Relaxed structures from a DFT study of Mg on Ga's site at the Ga core of the 30° Shockley partial in GaAs (F-43m)

They can include metastable forms and reference structures, such as a clean host or a free molecule. Learned potentials proposed many of the starting structures, and made any amorphous part.

The defect in the dipole's cell (As288Ga287Mg, charge -1), relaxed in r2SCAN:
576
Lattice="21.4436 -19.6645 0.9696 20.3312 19.6645 -0.8532 0 0 16.0337" pbc="T T T"
As 12.495 9.415 -0.369
Ga 28.723 10.223 -0.285
As 17.197 6.131 -0.185
As 24.153 6.119 -0.151
Ga 19.518 6.942 -0.151
Ga 26.46 6.933 -0.204
As 19.49 9.394 -0.164
As 26.427 9.386 -0.208
Ga 14.836 10.211 -0.228
Ga 21.806 10.207 -0.157
As 14.863 12.661 -0.201
As 21.915 2.849 -0.072
Ga 17.262 3.682 -0.12
Ga 24.222 3.667 -0.098
As 21.807 12.661 -0.121
Ga 17.189 13.489 -0.127
Ga 24.115 13.477 -0.149
As 24.139 15.932 -0.074
Ga 22.028 0.397 0.044
As 17.281 15.944 -0.028
Ga 19.597 16.775 -0.006
As 12.969 -0.455 0.142
Ga 15.214 0.416 0.052
Ga 26.847 -2.86 0.238
Ga 12.986 -2.916 0.288
As 31.658 -3.571 0.365
Ga 10.729 -6.305 0.472
Ga 31.632 -6.049 0.477
As 10.757 -3.896 0.478
As 8.392 -7.007 0.598
Ga 6.1 -2.901 0.721
Ga 34.046 -2.82 0.858
As 6.142 -0.426 0.862
Ga 3.903 0.443 0.969
As 41.23 -0.423 1.107
Ga 38.937 0.41 1.163
As 4.219 2.886 1.205
As 34.18 -0.364 1.286
Ga 6.58 3.691 1.267
As 6.637 6.148 1.367
Ga 34.489 3.764 1.524
As 34.523 6.204 1.547
Ga 8.982 6.937 1.553
Ga 11.332 10.264 1.611
As 11.427 2.811 1.681
As 32.194 2.994 1.679
As 13.689 6.133 1.717
Ga 29.908 6.997 1.677
As 29.89 9.437 1.698
As 9.584 -0.621 1.766
Ga 13.743 3.678 1.795
Ga 27.683 3.672 1.85
As 27.623 6.131 1.792
Ga 16.021 6.941 1.807
As 16.006 9.393 1.787
As 22.963 9.386 1.843
Ga 18.329 10.212 1.84
Ga 25.272 10.199 1.805
As 25.265 12.651 1.836
As 18.435 2.854 1.908
As 25.383 2.853 1.911
Ga 20.748 3.669 1.919
As 20.682 6.121 1.861
Ga 22.995 6.934 1.853
As 18.345 12.666 1.877
Ga 20.662 13.485 1.896
As 23.219 -0.42 2.047
As 30.05 -0.408 1.956
Ga 25.523 0.4 2.009
As 20.724 15.941 1.987
Ga 23.033 16.774 1.964
As 16.277 -0.415 2.112
Ga 11.766 0.399 2.075
Ga 18.576 0.407 2.067
As 18.734 -16.787 2.216
Ga 21.042 -15.957 2.18
As 21.038 -3.685 2.189
Ga 16.406 -2.867 2.215
Ga 23.35 -2.871 2.191
As 21.107 -13.5 2.253
Ga 16.498 -12.666 2.317
Ga 23.426 -12.682 2.262
As 16.501 -10.215 2.338
As 23.45 -10.226 2.288
Ga 18.809 -9.403 2.293
Ga 25.775 -9.411 2.329
As 18.787 -6.951 2.274
As 25.769 -6.955 2.301
Ga 21.099 -6.137 2.256
As 14.114 -3.703 2.307
As 28.055 -3.676 2.276
Ga 30.386 -2.824 2.296
Ga 14.154 -6.157 2.354
Ga 28.097 -6.131 2.369
Ga 9.557 -3.009 2.409
Ga 32.186 0.647 2.377
As 30.451 -10.252 2.478
Ga 11.875 -9.439 2.471
As 11.86 -6.996 2.498
As 32.796 -6.927 2.524
Ga 7.234 -6.202 2.617
As 7.253 -3.757 2.671
Ga 7.495 0.417 2.748
Ga 35.143 -6.146 2.753
As 35.196 -3.69 2.86
Ga 37.552 -2.892 2.943
As 2.835 -0.424 2.979
Ga 0.549 0.42 3.041
As 37.793 -0.435 3.154
Ga 35.506 0.359 3.256
As 7.795 2.83 3.259
As 35.617 2.855 3.47
Ga 10.169 3.591 3.606
As 10.164 6.075 3.591
Ga 33.376 6.995 3.57
As 12.496 9.408 3.644
Ga 31.086 3.843 3.692
As 31.049 6.26 3.683
Ga 12.494 6.936 3.696
Ga 28.736 10.223 3.722
As 14.927 2.854 3.843
As 28.843 2.857 3.844
As 17.194 6.117 3.824
Ga 26.467 6.944 3.802
As 19.494 9.389 3.845
As 26.433 9.396 3.799
Ga 14.831 10.22 3.775
As 14.85 12.68 3.803
As 21.918 2.853 3.934
Ga 17.256 3.666 3.893
Ga 24.222 3.668 3.909
As 24.16 6.122 3.856
Ga 19.515 6.936 3.859
Ga 21.811 10.207 3.852
As 21.822 12.663 3.886
Ga 17.181 13.488 3.883
Ga 24.133 13.485 3.859
As 24.191 15.945 3.933
Ga 22.062 0.402 4.041
Ga 28.919 0.373 3.981
As 17.239 15.944 3.98
Ga 19.565 16.773 3.999
As 19.766 -0.418 4.062
As 26.629 -0.424 4.056
Ga 15.057 0.411 4.086
As 22.185 -16.782 4.177
Ga 17.577 -15.965 4.237
Ga 24.512 -15.951 4.187
As 17.572 -3.689 4.216
As 24.53 -3.691 4.214
Ga 19.872 -2.869 4.182
Ga 26.853 -2.869 4.246
As 12.732 -0.435 4.198
As 17.638 -13.504 4.303
As 24.584 -13.496 4.269
Ga 19.948 -12.684 4.266
Ga 26.916 -12.681 4.331
As 19.964 -10.226 4.293
As 26.951 -10.221 4.348
Ga 22.281 -9.41 4.289
As 15.325 -6.962 4.343
As 22.265 -6.955 4.268
Ga 17.628 -6.141 4.28
Ga 24.586 -6.144 4.29
Ga 12.939 -2.883 4.3
As 13.047 -10.235 4.444
Ga 15.347 -9.41 4.355
As 29.301 -6.929 4.402
As 31.661 -3.58 4.387
Ga 29.287 -9.401 4.455
Ga 10.67 -6.141 4.49
Ga 31.636 -6.061 4.492
As 10.637 -3.661 4.502
As 8.384 -6.993 4.607
Ga 6.175 -2.902 4.724
As 6.418 -0.437 4.819
Ga 34.046 -2.849 4.856
Ga 4.09 0.417 4.941
Ga 32.257 0.645 4.862
As 41.152 -0.425 5.134
Ga 38.861 0.41 5.211
As 4.249 2.874 5.204
As 34.379 -0.434 5.291
Ga 6.596 3.68 5.261
As 6.647 6.14 5.364
Ga 34.512 3.748 5.493
As 34.532 6.192 5.55
As 32.227 2.973 5.642
Ga 8.987 6.935 5.555
Ga 11.331 10.262 5.621
As 11.384 2.787 5.712
As 13.678 6.113 5.731
Ga 29.903 7.001 5.714
As 29.889 9.44 5.717
Ga 13.723 3.652 5.813
Ga 27.674 3.677 5.831
As 27.617 6.135 5.801
Ga 16.013 6.929 5.809
As 16.004 9.382 5.783
Ga 18.328 10.206 5.844
Ga 25.27 10.195 5.815
As 18.44 2.855 5.916
As 25.376 2.853 5.92
Ga 20.751 3.669 5.928
As 20.683 6.121 5.87
Ga 22.996 6.932 5.86
As 22.962 9.384 5.852
As 25.259 12.645 5.852
As 18.348 12.661 5.878
Ga 20.666 13.484 5.896
As 30.242 -0.357 5.951
Ga 18.595 0.407 6.04
Ga 25.486 0.398 6.048
As 20.728 15.941 5.974
Ga 23.038 16.78 5.952
As 16.302 -0.42 6.059
As 23.192 -0.424 6.073
As 18.715 -16.788 6.228
Ga 21.029 -15.957 6.192
As 21.031 -3.688 6.199
Ga 16.408 -2.871 6.209
Ga 23.34 -2.875 6.193
As 21.1 -13.5 6.263
Ga 16.501 -12.668 6.323
Ga 23.419 -12.676 6.272
As 23.449 -10.221 6.296
Ga 18.809 -9.405 6.303
Ga 25.776 -9.405 6.34
As 18.784 -6.952 6.287
As 25.775 -6.947 6.309
Ga 14.159 -6.16 6.348
Ga 21.096 -6.14 6.266
As 14.117 -3.708 6.286
As 28.073 -3.659 6.281
Ga 30.409 -2.793 6.317
Ga 11.625 0.387 6.271
As 16.501 -10.217 6.35
Ga 11.874 -9.441 6.446
As 11.863 -7 6.44
Ga 28.106 -6.119 6.379
As 30.452 -10.256 6.486
As 32.791 -6.931 6.54
Ga 7.228 -6.213 6.636
Ga 9.524 -3.008 6.628
As 7.228 -3.773 6.719
Ga 35.135 -6.149 6.775
As 35.174 -3.692 6.868
As 2.871 -0.416 6.917
Ga 7.351 0.437 6.948
Ga 37.526 -2.884 6.964
Ga 0.577 0.419 6.997
As 37.702 -0.42 7.211
As 9.516 -0.614 7.256
As 7.757 2.855 7.288
Ga 35.4 0.433 7.362
As 35.597 2.897 7.49
Ga 10.147 3.607 7.629
As 10.154 6.084 7.602
Ga 33.369 6.995 7.571
Ga 31.089 3.72 7.684
As 31.069 6.176 7.681
Ga 12.488 6.937 7.705
As 12.494 9.406 7.652
Ga 28.722 10.224 7.732
As 28.815 2.877 7.842
As 17.197 6.131 7.834
Ga 26.459 6.933 7.813
As 26.427 9.386 7.809
Ga 14.836 10.201 7.772
As 14.867 12.648 7.793
Ga 29.008 0.43 7.925
As 21.914 2.849 7.945
As 14.948 2.854 7.851
Ga 17.262 3.682 7.899
Ga 24.221 3.666 7.921
As 24.152 6.119 7.867
Ga 19.518 6.942 7.867
As 19.49 9.394 7.855
Ga 21.806 10.207 7.861
As 21.807 12.661 7.897
Ga 17.189 13.488 7.882
Ga 24.115 13.477 7.869
As 24.14 15.932 7.944
As 26.699 -0.413 8.032
As 17.269 15.942 7.969
Ga 19.59 16.774 7.995
As 19.724 -0.417 8.08
Ga 15.214 0.416 8.069
Ga 22.027 0.397 8.061
As 22.192 -16.784 8.176
Ga 24.519 -15.955 8.184
As 17.558 -3.685 8.227
As 24.519 -3.688 8.212
Ga 19.863 -2.868 8.192
Ga 26.834 -2.865 8.233
As 12.969 -0.454 8.159
Ga 17.575 -15.964 8.254
As 17.635 -13.503 8.315
As 24.586 -13.5 8.268
Ga 19.945 -12.684 8.277
Ga 26.92 -12.693 8.332
As 19.965 -10.227 8.302
Ga 22.28 -9.411 8.298
As 22.265 -6.956 8.275
Ga 17.617 -6.138 8.289
Ga 24.585 -6.142 8.295
Ga 12.987 -2.915 8.306
As 13.026 -10.218 8.449
As 26.95 -10.23 8.354
Ga 15.335 -9.411 8.363
As 15.31 -6.958 8.353
As 29.294 -6.936 8.411
As 31.64 -3.582 8.408
Ga 29.284 -9.407 8.463
Ga 10.729 -6.304 8.49
Ga 31.627 -6.061 8.508
As 10.758 -3.895 8.496
As 8.392 -7.007 8.615
Ga 6.101 -2.9 8.74
Ga 34.028 -2.836 8.887
As 6.142 -0.426 8.878
Ga 3.902 0.442 8.986
As 41.221 -0.425 9.12
Ga 38.924 0.404 9.193
As 4.218 2.885 9.223
As 34.182 -0.384 9.334
Ga 6.579 3.688 9.284
As 6.635 6.144 9.384
Ga 34.486 3.75 9.528
As 34.522 6.194 9.556
Ga 8.981 6.934 9.569
Ga 11.328 10.267 9.627
As 11.427 2.812 9.698
As 32.191 2.98 9.698
As 13.689 6.134 9.736
Ga 29.908 6.998 9.689
As 29.89 9.438 9.712
As 9.584 -0.62 9.783
Ga 13.743 3.679 9.814
As 27.623 6.132 9.808
Ga 16.019 6.949 9.823
As 16.001 9.402 9.802
Ga 25.271 10.2 9.822
As 18.434 2.856 9.927
As 25.384 2.851 9.928
Ga 20.748 3.67 9.937
Ga 27.683 3.674 9.868
As 20.681 6.122 9.88
Ga 22.994 6.934 9.871
As 22.962 9.388 9.861
Ga 18.325 10.218 9.856
As 18.338 12.672 9.894
As 25.263 12.652 9.854
Ga 20.657 13.488 9.911
As 30.047 -0.424 9.979
Ga 25.524 0.397 10.027
As 20.712 15.944 9.997
Ga 23.025 16.774 9.978
As 16.277 -0.414 10.129
As 23.219 -0.421 10.063
Ga 11.766 0.4 10.092
Ga 18.577 0.408 10.085
As 18.728 -16.792 10.232
Ga 21.037 -15.961 10.196
As 21.037 -3.686 10.204
Ga 16.408 -2.867 10.233
Ga 23.349 -2.873 10.203
As 21.103 -13.504 10.27
Ga 16.495 -12.669 10.333
Ga 23.421 -12.687 10.278
As 23.443 -10.231 10.304
Ga 18.808 -9.405 10.308
Ga 25.767 -9.419 10.345
As 18.786 -6.952 10.29
As 25.755 -6.964 10.316
Ga 21.098 -6.139 10.271
As 14.116 -3.702 10.324
As 27.998 -3.69 10.27
Ga 30.311 -2.858 10.319
As 16.5 -10.218 10.354
Ga 14.155 -6.156 10.37
Ga 28.079 -6.143 10.384
Ga 9.557 -3.009 10.427
Ga 32.181 0.634 10.419
As 30.448 -10.258 10.496
Ga 11.875 -9.439 10.486
As 11.861 -6.996 10.515
As 32.798 -6.93 10.545
Ga 7.234 -6.201 10.634
Ga 35.157 -6.148 10.741
As 7.253 -3.756 10.689
As 35.208 -3.733 10.825
Ga 7.495 0.417 10.765
Ga 37.525 -2.913 10.94
As 2.834 -0.425 10.995
Ga 0.545 0.416 11.057
As 37.784 -0.448 11.175
Ga 35.506 0.381 11.319
As 7.796 2.83 11.277
As 35.624 2.877 11.479
Ga 10.169 3.592 11.623
As 10.164 6.076 11.608
Ga 33.378 6.993 11.582
Ga 31.083 3.852 11.703
As 31.049 6.267 11.695
Ga 12.493 6.942 11.713
As 12.495 9.413 11.66
Ga 28.737 10.223 11.738
As 17.191 6.124 11.842
Ga 26.467 6.945 11.818
As 26.433 9.397 11.816
Ga 14.828 10.235 11.793
As 14.841 12.692 11.822
As 14.927 2.856 11.861
As 28.843 2.859 11.859
Ga 17.255 3.672 11.911
Ga 24.224 3.667 11.927
As 24.161 6.122 11.872
Ga 19.513 6.94 11.876
As 19.49 9.394 11.862
Ga 21.807 10.21 11.869
As 21.816 12.667 11.903
Ga 17.172 13.499 11.902
Ga 24.129 13.486 11.876
As 24.184 15.946 11.949
Ga 28.926 0.375 12.002
As 21.919 2.852 11.951
As 17.227 15.953 11.997
Ga 19.552 16.772 12.014
As 19.767 -0.418 12.079
As 26.633 -0.424 12.074
Ga 15.057 0.412 12.103
Ga 22.063 0.401 12.059
As 22.181 -16.785 12.194
Ga 24.507 -15.956 12.203
As 17.575 -3.689 12.233
As 24.519 -3.693 12.231
Ga 19.876 -2.869 12.2
As 12.733 -0.434 12.215
Ga 17.581 -15.954 12.254
As 17.641 -13.496 12.32
As 24.578 -13.502 12.286
Ga 19.949 -12.68 12.284
Ga 26.909 -12.691 12.347
As 19.964 -10.224 12.31
Ga 22.279 -9.41 12.306
As 22.261 -6.956 12.285
Ga 17.63 -6.14 12.296
Ga 24.582 -6.146 12.307
As 31.537 -3.619 12.34
Ga 12.94 -2.883 12.317
Ga 26.838 -2.872 12.261
As 26.938 -10.234 12.364
Ga 15.348 -9.409 12.37
As 15.327 -6.961 12.359
As 29.272 -6.959 12.415
As 13.048 -10.236 12.457
Ga 29.27 -9.42 12.471
Ga 10.671 -6.141 12.506
Ga 31.587 -6.065 12.49
As 10.637 -3.661 12.519
As 8.384 -6.993 12.623
Ga 6.17 -2.901 12.741
As 6.418 -0.437 12.836
Mg 33.961 -2.828 12.871
Ga 32.294 0.673 12.904
Ga 4.09 0.417 12.957
As 41.154 -0.426 13.152
Ga 38.86 0.403 13.23
As 4.249 2.874 13.221
Ga 6.596 3.68 13.278
As 34.409 -0.356 13.365
As 6.647 6.141 13.381
Ga 34.515 3.758 13.509
As 34.534 6.201 13.566
Ga 8.988 6.938 13.572
Ga 11.33 10.282 13.632
As 11.385 2.788 13.729
As 32.221 3.002 13.658
As 13.677 6.117 13.748
Ga 29.904 7.004 13.729
As 29.889 9.442 13.733
Ga 13.723 3.655 13.83
Ga 27.676 3.679 13.847
As 27.618 6.136 13.817
Ga 16.011 6.939 13.829
As 15.998 9.395 13.806
Ga 25.27 10.195 13.832
As 18.44 2.856 13.932
As 25.378 2.852 13.937
Ga 20.752 3.67 13.944
As 20.683 6.122 13.885
Ga 22.996 6.933 13.876
As 22.961 9.385 13.868
Ga 18.324 10.212 13.863
As 25.257 12.646 13.868
As 18.342 12.667 13.896
Ga 20.66 13.487 13.916
As 30.258 -0.352 13.964
As 20.719 15.944 13.993
Ga 23.032 16.78 13.969
As 16.302 -0.42 14.076
As 23.195 -0.424 14.091
Ga 18.595 0.408 14.056
Ga 25.488 0.397 14.064
As 18.713 -16.789 14.244
Ga 21.025 -15.958 14.208
As 21.035 -3.687 14.22
Ga 16.409 -2.872 14.226
Ga 23.346 -2.874 14.218
As 21.099 -13.5 14.28
Ga 16.502 -12.661 14.339
Ga 23.417 -12.678 14.289
As 23.446 -10.222 14.314
Ga 18.811 -9.402 14.32
As 25.768 -6.951 14.328
As 18.785 -6.95 14.305
Ga 21.097 -6.139 14.285
As 14.118 -3.707 14.302
As 28.045 -3.661 14.308
Ga 30.373 -2.803 14.287
Ga 11.625 0.388 14.288
As 16.503 -10.211 14.367
Ga 25.772 -9.408 14.357
Ga 14.16 -6.16 14.364
Ga 28.098 -6.122 14.392
As 30.453 -10.253 14.501
Ga 11.876 -9.442 14.461
As 11.864 -7.001 14.456
As 32.795 -6.909 14.541
Ga 9.523 -3.008 14.644
Ga 7.227 -6.214 14.652
As 7.226 -3.774 14.734
Ga 35.149 -6.113 14.811
As 35.225 -3.683 14.935
As 2.873 -0.416 14.934
Ga 37.53 -2.887 15.011
Ga 0.581 0.419 15.013
Ga 7.351 0.437 14.966
As 37.704 -0.413 15.236
As 9.516 -0.614 15.273
As 7.758 2.856 15.305
Ga 35.42 0.511 15.368
As 35.611 2.951 15.523
Ga 10.148 3.608 15.646
As 10.155 6.086 15.619
Ga 33.371 6.998 15.589
Ga 31.086 3.734 15.699
As 31.068 6.187 15.701
Ga 12.488 6.943 15.72
Ga 29.012 0.429 15.924
As 14.948 2.854 15.867
As 28.817 2.879 15.858
As 19.725 -0.417 16.097
As 26.703 -0.41 16.052
As 22.192 -16.783 16.192
Ga 24.519 -15.954 16.2
As 17.558 -3.684 16.245
As 24.529 -3.685 16.242
Ga 19.863 -2.867 16.21
Ga 17.59 -15.943 16.272
As 17.644 -13.487 16.331
As 24.587 -13.498 16.285
Ga 19.952 -12.675 16.294
Ga 26.921 -12.691 16.348
As 19.969 -10.22 16.32
Ga 22.284 -9.406 16.316
As 22.269 -6.952 16.295
Ga 17.617 -6.138 16.307
Ga 24.59 -6.139 16.316
As 26.952 -10.228 16.371
Ga 15.336 -9.409 16.38
As 15.311 -6.956 16.371
As 29.299 -6.929 16.425
As 13.027 -10.216 16.467
Ga 29.285 -9.402 16.477
